Relaxed crystal structures

Mn3Ge5Br16 (Cm), relaxed in r2SCAN:
{"group": "Cm", "cell": {"a": 14.078, "b": 7.95, "c": 13.539, "beta": 91.43}, "sites": [["Mn", "2a", 0, 0, 0], ["Mn", "4b", 0.0738, 0.2475, 0.5072], ["Ge", "2a", 0.3096, 0, 0.5091], ["Ge", "2a", 0.5024, 0, 0.2715], ["Ge", "2a", 0.8371, 0, 0.7691], ["Ge", "4b", 0.2436, 0.2405, 0.0083], ["Br", "2a", 0.1572, 0, 0.3902], ["Br", "2a", 0.1599, 0, 0.8863], ["Br", "2a", 0.3224, 0, 0.1225], ["Br", "2a", 0.5076, 0, 0.6121], ["Br", "2a", 0.6534, 0, 0.3852], ["Br", "2a", 0.6785, 0, 0.8632], ["Br", "2a", 0.8487, 0, 0.1147], ["Br", "2a", 0.9975, 0, 0.6029], ["Br", "4b", 0.0866, 0.2442, 0.1041], ["Br", "4b", 0.237, 0.2393, 0.6105], ["Br", "4b", 0.4214, 0.2701, 0.8729], ["Br", "4b", 0.4313, 0.2434, 0.3701]]}

Mn3Ge5Br16 (C2/m), relaxed in r2SCAN:
{"group": "C2/m", "cell": {"a": 13.835, "b": 15.869, "c": 6.535, "beta": 90.24}, "sites": [["Mn", "2a", 0, 0, 0], ["Mn", "4g", 0, 0.2487, 0], ["Ge", "2b", 0, 0.5, 0], ["Ge", "8j", 0.2491, 0.1253, -0.0023], ["Br", "4i", 0.1606, 0, 0.2368], ["Br", "4i", 0.6664, 0, 0.2507], ["Br", "8j", 0.1603, 0.2486, 0.2382], ["Br", "8j", 0.4201, 0.1313, 0.237], ["Br", "8j", 0.4223, 0.376, 0.2316]]}

Mn3Ge5Br16 (C2/m), relaxed in HSE06:
{"group": "C2/m", "cell": {"a": 13.907, "b": 15.968, "c": 7.111, "beta": 90.05}, "sites": [["Mn", "2a", 0, 0, 0], ["Mn", "4g", 0, 0.2487, 0], ["Ge", "2b", 0, 0.5, 0], ["Ge", "8j", 0.249, 0.1254, -0.0016], ["Br", "4i", 0.1605, 0, 0.2161], ["Br", "4i", 0.6664, 0, 0.227], ["Br", "8j", 0.1601, 0.2488, 0.2173], ["Br", "8j", 0.4196, 0.1308, 0.2164], ["Br", "8j", 0.4217, 0.376, 0.2119]]}

GeVF5 (C2/c), relaxed in r2SCAN:
{"group": "C2/c", "cell": {"a": 7.797, "b": 7.126, "c": 7.346, "beta": 105.54}, "sites": [["Ge", "4e", 0, 0.4523, 0.25], ["V", "4a", 0, 0, 0], ["F", "4e", 0, 0.9138, 0.25], ["F", "8f", 0.0718, 0.2582, 0.1084], ["F", "8f", 0.2414, 0.0689, 0.5484]]}

VF4 (P21/c), relaxed in r2SCAN:
{"group": "P2_1/c", "cell": {"a": 5.522, "b": 5.03, "c": 5.345, "beta": 120.74}, "sites": [["V", "2a", 0, 0, 0], ["F", "4e", 0.0941, 0.3045, 0.2514], ["F", "4e", 0.3432, 0.8879, 0.2018]]}
